Relaxed surfaces of GeNi2Zn3Pt2 (P4/mmm)

Miller indices refer to the conventional cell with roughly a = 2.9 Å, c = 12.6 Å. A slab's termination, or an adsorbate's site, needn't be the most stable one. Unless it was free, the lattice is the bulk crystal's, which may come from another functional.

A (104) slab (4 Ge, 8 Ni, 8 Pt and 12 Zn atoms), relaxed in RPBE:
32
Lattice="2.9125 0 0 0 17.5684 0 0 0 21.0758" pbc="T T F"
Zn 0 2.423 7.072
Zn 0 6.961 7.081
Ge 0 15.784 7.141
Zn 0 11.487 7.206
Pt 1.456 4.711 7.325
Ni 1.456 0.19 7.43
Pt 1.456 9.27 7.364
Ni 1.456 13.708 7.534
Pt 1.456 2.545 9.342
Pt 1.456 7.186 9.418
Ge 0 13.759 9.447
Ni 1.456 15.714 9.421
Zn 0 0.301 9.473
Zn 0 4.898 9.506
Zn 0 9.504 9.512
Ni 1.456 11.747 9.6
Ni 1.456 13.733 11.476
Zn 0 3.014 11.57
Zn 0 7.611 11.602
Ge 0 11.72 11.629
Zn 0 15.975 11.564
Pt 1.456 0.725 11.658
Pt 1.456 5.367 11.733
Ni 1.456 9.766 11.655
Ni 1.456 11.771 13.542
Ni 1.456 7.721 13.646
Pt 1.456 16.21 13.712
Pt 1.456 3.2 13.751
Ge 0 9.696 13.935
Zn 0 13.993 13.87
Zn 0 0.951 13.995
Zn 0 5.488 14.004

A (104) slab with H added as an adsorbate (12 Ge, 1 H, 24 Ni, 24 Pt and 36 Zn atoms), relaxed in RPBE with the first 48 atoms held:
97
Lattice="8.7376 0 0 0 17.5684 0 0 0 21.0758" pbc="T T F"
Zn 0 2.423 5.822
Zn 2.913 2.423 5.822
Zn 5.825 2.423 5.822
Zn 0 6.961 5.831
Zn 2.913 6.961 5.831
Zn 5.825 6.961 5.831
Ge 0 15.784 5.891
Ge 2.913 15.784 5.891
Ge 5.825 15.784 5.891
Zn 0 11.487 5.956
Zn 2.913 11.487 5.956
Zn 5.825 11.487 5.956
Pt 1.456 4.711 6.075
Pt 4.369 4.711 6.075
Pt 7.281 4.711 6.075
Pt 1.456 9.27 6.114
Pt 4.369 9.27 6.114
Pt 7.281 9.27 6.114
Ni 1.456 0.19 6.18
Ni 4.369 0.19 6.18
Ni 7.281 0.19 6.18
Ni 1.456 13.708 6.284
Ni 4.369 13.708 6.284
Ni 7.281 13.708 6.284
Pt 1.456 2.545 8.092
Pt 4.369 2.545 8.092
Pt 7.281 2.545 8.092
Zn 0 0.301 8.223
Zn 2.913 0.301 8.223
Zn 5.825 0.301 8.223
Pt 1.456 7.186 8.168
Pt 4.369 7.186 8.168
Pt 7.281 7.186 8.168
Ge 0 13.759 8.197
Ge 2.913 13.759 8.197
Ge 5.825 13.759 8.197
Ni 1.456 15.714 8.171
Ni 4.369 15.714 8.171
Ni 7.281 15.714 8.171
Zn 0 4.898 8.256
Zn 2.913 4.898 8.256
Zn 5.825 4.898 8.256
Zn 0 9.504 8.262
Zn 2.913 9.504 8.262
Zn 5.825 9.504 8.262
Ni 1.456 11.747 8.35
Ni 4.369 11.747 8.35
Ni 7.281 11.747 8.35
Ni 1.456 13.731 10.245
Ni 4.358 13.743 10.216
Ni 7.292 13.743 10.216
Zn 0.013 2.992 10.321
Zn 2.9 2.992 10.321
Zn 5.825 3.006 10.319
Zn 2.917 15.96 10.325
Zn 5.825 15.968 10.315
Zn 8.733 15.96 10.325
Pt 1.456 0.643 10.415
Pt 4.366 0.722 10.413
Pt 7.284 0.722 10.413
Zn 2.914 7.614 10.357
Zn 5.825 7.611 10.358
Zn 8.736 7.614 10.357
Ni 1.456 9.763 10.412
Ni 4.376 9.764 10.409
Ni 7.275 9.764 10.409
Ge 2.916 11.71 10.363
Ge 5.825 11.731 10.376
Ge 8.734 11.71 10.363
Pt 1.456 5.362 10.479
Pt 4.368 5.361 10.478
Pt 7.282 5.361 10.478
Ni 1.456 11.785 12.267
Ni 4.363 11.781 12.284
Ni 7.287 11.781 12.284
Ni 1.456 7.735 12.398
Ni 4.366 7.738 12.402
Ni 7.284 7.738 12.402
Pt 1.456 3.229 12.504
Pt 4.367 3.229 12.496
Pt 7.283 3.229 12.496
Pt 4.386 16.237 12.472
Pt 7.264 16.237 12.472
Zn 2.939 14.001 12.564
Zn 5.825 13.999 12.615
Zn 8.711 14.001 12.564
Pt 1.456 16.26 12.565
Zn 5.825 0.984 12.748
Zn 2.915 5.524 12.748
Zn 5.825 5.525 12.749
Zn 8.735 5.524 12.748
Ge 0.003 9.713 12.694
Ge 2.91 9.713 12.694
Ge 5.825 9.714 12.677
Zn 2.916 0.984 12.752
Zn 8.734 0.984 12.752
H 1.456 15.654 14.04

A (104) slab with H added as an adsorbate (12 Ge, 1 H, 24 Ni, 24 Pt and 36 Zn atoms), relaxed in RPBE with the first 48 atoms held:
97
Lattice="8.7376 0 0 0 17.5684 0 0 0 21.0758" pbc="T T F"
Zn 0 2.423 5.822
Zn 2.913 2.423 5.822
Zn 5.825 2.423 5.822
Zn 0 6.961 5.831
Zn 2.913 6.961 5.831
Zn 5.825 6.961 5.831
Ge 0 15.784 5.891
Ge 2.913 15.784 5.891
Ge 5.825 15.784 5.891
Zn 0 11.487 5.956
Zn 2.913 11.487 5.956
Zn 5.825 11.487 5.956
Pt 1.456 4.711 6.075
Pt 4.369 4.711 6.075
Pt 7.281 4.711 6.075
Pt 1.456 9.27 6.114
Pt 4.369 9.27 6.114
Pt 7.281 9.27 6.114
Ni 1.456 0.19 6.18
Ni 4.369 0.19 6.18
Ni 7.281 0.19 6.18
Ni 1.456 13.708 6.284
Ni 4.369 13.708 6.284
Ni 7.281 13.708 6.284
Pt 1.456 2.545 8.092
Pt 4.369 2.545 8.092
Pt 7.281 2.545 8.092
Zn 0 0.301 8.223
Zn 2.913 0.301 8.223
Zn 5.825 0.301 8.223
Pt 1.456 7.186 8.168
Pt 4.369 7.186 8.168
Pt 7.281 7.186 8.168
Ge 0 13.759 8.197
Ge 2.913 13.759 8.197
Ge 5.825 13.759 8.197
Ni 1.456 15.714 8.171
Ni 4.369 15.714 8.171
Ni 7.281 15.714 8.171
Zn 0 4.898 8.256
Zn 2.913 4.898 8.256
Zn 5.825 4.898 8.256
Zn 0 9.504 8.262
Zn 2.913 9.504 8.262
Zn 5.825 9.504 8.262
Ni 1.456 11.747 8.35
Ni 4.369 11.747 8.35
Ni 7.281 11.747 8.35
Ni 1.467 13.736 10.22
Ni 4.369 13.728 10.222
Ni 7.27 13.736 10.22
Zn 0 2.999 10.318
Zn 2.918 3.006 10.312
Zn 5.82 3.006 10.312
Zn 0 7.602 10.338
Zn 0 15.966 10.314
Zn 2.914 15.966 10.315
Zn 5.824 15.966 10.315
Pt 1.457 0.721 10.413
Pt 4.369 0.718 10.407
Pt 7.28 0.721 10.413
Zn 2.888 7.607 10.389
Zn 5.85 7.607 10.39
Ni 4.369 9.743 10.415
Ni 1.447 9.752 10.435
Ni 7.291 9.752 10.436
Ge 0 11.737 10.376
Ge 2.917 11.706 10.36
Ge 5.82 11.706 10.36
Pt 1.454 5.351 10.476
Pt 4.369 5.37 10.472
Pt 7.283 5.352 10.476
Ni 1.501 11.812 12.279
Ni 4.369 11.761 12.283
Ni 7.237 11.812 12.279
Ni 4.367 7.697 12.408
Pt 1.467 3.169 12.494
Pt 4.369 3.172 12.495
Pt 7.27 3.17 12.494
Ni 1.339 7.75 12.477
Ni 7.401 7.749 12.477
Pt 1.456 16.201 12.467
Pt 4.369 16.208 12.467
Pt 7.281 16.201 12.467
Zn 0 13.993 12.613
Zn 2.925 13.993 12.626
Zn 5.812 13.993 12.626
Zn 0 5.374 12.736
Zn 2.923 5.467 12.732
Zn 5.815 5.467 12.732
Ge 2.915 9.683 12.699
Ge 5.823 9.681 12.698
Ge 0 9.834 12.651
Zn 0 0.924 12.753
Zn 2.913 0.921 12.753
Zn 5.825 0.921 12.753
H 0.001 7.163 13.358

A (104) slab with S added as an adsorbate (12 Ge, 24 Ni, 24 Pt, 1 S and 36 Zn atoms), relaxed in RPBE with the first 48 atoms held:
97
Lattice="8.7376 0 0 0 17.5684 0 0 0 21.0758" pbc="T T F"
Zn 0 2.423 5.822
Zn 2.913 2.423 5.822
Zn 5.825 2.423 5.822
Zn 0 6.961 5.831
Zn 2.913 6.961 5.831
Zn 5.825 6.961 5.831
Ge 0 15.784 5.891
Ge 2.913 15.784 5.891
Ge 5.825 15.784 5.891
Zn 0 11.487 5.956
Zn 2.913 11.487 5.956
Zn 5.825 11.487 5.956
Pt 1.456 4.711 6.075
Pt 4.369 4.711 6.075
Pt 7.281 4.711 6.075
Pt 1.456 9.27 6.114
Pt 4.369 9.27 6.114
Pt 7.281 9.27 6.114
Ni 1.456 0.19 6.18
Ni 4.369 0.19 6.18
Ni 7.281 0.19 6.18
Ni 1.456 13.708 6.284
Ni 4.369 13.708 6.284
Ni 7.281 13.708 6.284
Pt 1.456 2.545 8.092
Pt 4.369 2.545 8.092
Pt 7.281 2.545 8.092
Zn 0 0.301 8.223
Zn 2.913 0.301 8.223
Zn 5.825 0.301 8.223
Pt 1.456 7.186 8.168
Pt 4.369 7.186 8.168
Pt 7.281 7.186 8.168
Ge 0 13.759 8.197
Ge 2.913 13.759 8.197
Ge 5.825 13.759 8.197
Ni 1.456 15.714 8.171
Ni 4.369 15.714 8.171
Ni 7.281 15.714 8.171
Zn 0 4.898 8.256
Zn 2.913 4.898 8.256
Zn 5.825 4.898 8.256
Zn 0 9.504 8.262
Zn 2.913 9.504 8.262
Zn 5.825 9.504 8.262
Ni 1.456 11.747 8.35
Ni 4.369 11.747 8.35
Ni 7.281 11.747 8.35
Ni 4.369 13.68 10.242
Ni 1.479 13.75 10.204
Ni 7.259 13.75 10.204
Zn 0 3.001 10.314
Zn 2.911 2.991 10.314
Zn 5.827 2.991 10.314
Zn 0 7.572 10.349
Zn 2.923 7.615 10.331
Zn 5.815 7.615 10.331
Zn 0 15.943 10.334
Zn 2.92 15.959 10.3
Zn 5.817 15.959 10.3
Pt 1.454 0.709 10.404
Pt 4.369 0.704 10.406
Pt 7.284 0.709 10.404
Ni 1.432 9.777 10.399
Ni 4.369 9.78 10.385
Ni 7.306 9.777 10.399
Pt 1.462 5.346 10.489
Pt 4.369 5.339 10.482
Pt 7.275 5.346 10.489
Ge 2.863 11.718 10.451
Ge 5.874 11.718 10.451
Ge 0 11.796 10.474
Ni 4.369 11.694 12.294
Ni 1.556 7.511 12.398
Ni 4.369 7.546 12.389
Ni 7.181 7.511 12.398
Pt 1.455 3.111 12.496
Pt 4.369 3.095 12.494
Pt 7.283 3.111 12.496
Ge 0 9.34 12.484
Ni 1.398 11.444 12.497
Ni 7.34 11.444 12.497
Pt 1.486 16.176 12.453
Pt 4.369 16.197 12.461
Pt 7.252 16.176 12.453
Zn 2.929 13.961 12.568
Zn 5.809 13.961 12.568
Zn 0 0.87 12.744
Ge 2.955 9.531 12.699
Ge 5.783 9.531 12.699
Zn 2.907 0.881 12.763
Zn 5.83 0.881 12.763
Zn 2.931 5.337 12.777
Zn 5.806 5.337 12.777
Zn 0 5.358 12.761
Zn 0 14.218 13.167
S 0 12.151 14.112

A (104) slab with S added as an adsorbate (12 Ge, 24 Ni, 24 Pt, 1 S and 36 Zn atoms), relaxed in RPBE with the first 48 atoms held:
97
Lattice="8.7376 0 0 0 17.5684 0 0 0 21.0758" pbc="T T F"
Zn 0 2.423 5.822
Zn 2.913 2.423 5.822
Zn 5.825 2.423 5.822
Zn 0 6.961 5.831
Zn 2.913 6.961 5.831
Zn 5.825 6.961 5.831
Ge 0 15.784 5.891
Ge 2.913 15.784 5.891
Ge 5.825 15.784 5.891
Zn 0 11.487 5.956
Zn 2.913 11.487 5.956
Zn 5.825 11.487 5.956
Pt 1.456 4.711 6.075
Pt 4.369 4.711 6.075
Pt 7.281 4.711 6.075
Pt 1.456 9.27 6.114
Pt 4.369 9.27 6.114
Pt 7.281 9.27 6.114
Ni 1.456 0.19 6.18
Ni 4.369 0.19 6.18
Ni 7.281 0.19 6.18
Ni 1.456 13.708 6.284
Ni 4.369 13.708 6.284
Ni 7.281 13.708 6.284
Pt 1.456 2.545 8.092
Pt 4.369 2.545 8.092
Pt 7.281 2.545 8.092
Zn 0 0.301 8.223
Zn 2.913 0.301 8.223
Zn 5.825 0.301 8.223
Pt 1.456 7.186 8.168
Pt 4.369 7.186 8.168
Pt 7.281 7.186 8.168
Ge 0 13.759 8.197
Ge 2.913 13.759 8.197
Ge 5.825 13.759 8.197
Ni 1.456 15.714 8.171
Ni 4.369 15.714 8.171
Ni 7.281 15.714 8.171
Zn 0 4.898 8.256
Zn 2.913 4.898 8.256
Zn 5.825 4.898 8.256
Zn 0 9.504 8.262
Zn 2.913 9.504 8.262
Zn 5.825 9.504 8.262
Ni 1.456 11.747 8.35
Ni 4.369 11.747 8.35
Ni 7.281 11.747 8.35
Ni 1.465 13.72 10.227
Ni 4.369 13.724 10.219
Ni 7.273 13.72 10.227
Zn 0 2.979 10.308
Zn 2.923 2.993 10.296
Zn 5.815 2.993 10.296
Ge 2.923 11.695 10.343
Ge 5.815 11.695 10.344
Zn 0 15.947 10.308
Zn 2.915 15.952 10.309
Zn 5.823 15.952 10.309
Pt 1.459 0.688 10.409
Pt 4.369 0.701 10.409
Pt 7.279 0.688 10.409
Zn 0 7.577 10.395
Zn 2.874 7.581 10.379
Zn 5.863 7.581 10.381
Ni 1.468 9.733 10.432
Ni 4.369 9.727 10.408
Ni 7.269 9.733 10.433
Ge 0 11.718 10.376
Pt 1.435 5.324 10.507
Pt 7.302 5.324 10.507
Pt 4.369 5.366 10.468
Ni 1.546 11.791 12.277
Ni 4.368 11.763 12.278
Ni 7.193 11.791 12.278
Ni 4.365 7.662 12.374
Pt 1.49 3.023 12.465
Pt 7.248 3.022 12.465
Pt 4.369 3.058 12.49
Ni 1.436 7.828 12.528
Ni 7.305 7.828 12.527
Pt 1.456 16.123 12.459
Pt 4.369 16.137 12.46
Pt 7.281 16.123 12.459
Ge 0 9.855 12.571
Zn 0 13.932 12.627
Zn 2.939 5.34 12.708
Zn 5.799 5.34 12.708
Ge 2.958 9.71 12.708
Ge 5.78 9.709 12.712
Zn 2.929 13.944 12.653
Zn 5.809 13.944 12.653
Zn 0 0.816 12.757
Zn 2.919 0.809 12.772
Zn 5.819 0.809 12.772
Zn 0 5.12 12.861
S 0.002 7.065 14.064

A (104) slab (12 Ge, 24 Ni, 24 Pt and 36 Zn atoms), relaxed in RPBE with the first 48 atoms held:
96
Lattice="8.7376 0 0 0 17.5684 0 0 0 21.0758" pbc="T T F"
Zn 0 2.423 5.822
Zn 2.913 2.423 5.822
Zn 5.825 2.423 5.822
Zn 0 6.961 5.831
Zn 2.913 6.961 5.831
Zn 5.825 6.961 5.831
Ge 0 15.784 5.891
Ge 2.913 15.784 5.891
Ge 5.825 15.784 5.891
Zn 0 11.487 5.956
Zn 2.913 11.487 5.956
Zn 5.825 11.487 5.956
Pt 1.456 4.711 6.075
Pt 4.369 4.711 6.075
Pt 7.281 4.711 6.075
Pt 1.456 9.27 6.114
Pt 4.369 9.27 6.114
Pt 7.281 9.27 6.114
Ni 1.456 0.19 6.18
Ni 4.369 0.19 6.18
Ni 7.281 0.19 6.18
Ni 1.456 13.708 6.284
Ni 4.369 13.708 6.284
Ni 7.281 13.708 6.284
Pt 1.456 2.545 8.092
Pt 4.369 2.545 8.092
Pt 7.281 2.545 8.092
Zn 0 0.301 8.223
Zn 2.913 0.301 8.223
Zn 5.825 0.301 8.223
Pt 1.456 7.186 8.168
Pt 4.369 7.186 8.168
Pt 7.281 7.186 8.168
Ge 0 13.759 8.197
Ge 2.913 13.759 8.197
Ge 5.825 13.759 8.197
Ni 1.456 15.714 8.171
Ni 4.369 15.714 8.171
Ni 7.281 15.714 8.171
Zn 0 4.898 8.256
Zn 2.913 4.898 8.256
Zn 5.825 4.898 8.256
Zn 0 9.504 8.262
Zn 2.913 9.504 8.262
Zn 5.825 9.504 8.262
Ni 1.456 11.747 8.35
Ni 4.369 11.747 8.35
Ni 7.281 11.747 8.35
Ni 1.455 13.729 10.225
Ni 4.369 13.731 10.224
Ni 7.282 13.729 10.225
Zn 0 3.004 10.322
Zn 2.912 3.003 10.321
Zn 5.825 3.003 10.321
Zn 0 15.964 10.316
Zn 2.912 15.963 10.316
Zn 5.825 15.963 10.316
Pt 1.456 0.717 10.409
Pt 4.369 0.717 10.409
Pt 7.281 0.717 10.409
Zn 0 7.61 10.357
Zn 2.913 7.609 10.357
Zn 5.824 7.609 10.357
Ni 1.46 9.757 10.404
Ni 4.369 9.757 10.409
Ni 7.278 9.757 10.404
Ge 0 11.713 10.375
Ge 2.913 11.718 10.375
Ge 5.824 11.718 10.375
Pt 1.456 5.358 10.482
Pt 4.369 5.357 10.482
Pt 7.281 5.358 10.482
Ni 1.457 11.76 12.286
Ni 4.369 11.761 12.288
Ni 7.28 11.76 12.286
Ni 1.456 7.705 12.399
Ni 4.369 7.709 12.401
Ni 7.281 7.705 12.399
Pt 1.457 3.188 12.501
Pt 4.369 3.188 12.501
Pt 7.281 3.188 12.501
Pt 1.456 16.198 12.466
Pt 4.369 16.197 12.465
Pt 7.281 16.198 12.466
Zn 0 13.98 12.619
Zn 2.912 13.98 12.623
Zn 5.825 13.98 12.623
Zn 0 0.933 12.746
Zn 2.913 0.932 12.747
Zn 5.825 0.932 12.747
Ge 0 9.684 12.679
Ge 2.912 9.686 12.686
Ge 5.826 9.686 12.686
Zn 0 5.479 12.752
Zn 2.913 5.481 12.752
Zn 5.824 5.481 12.752
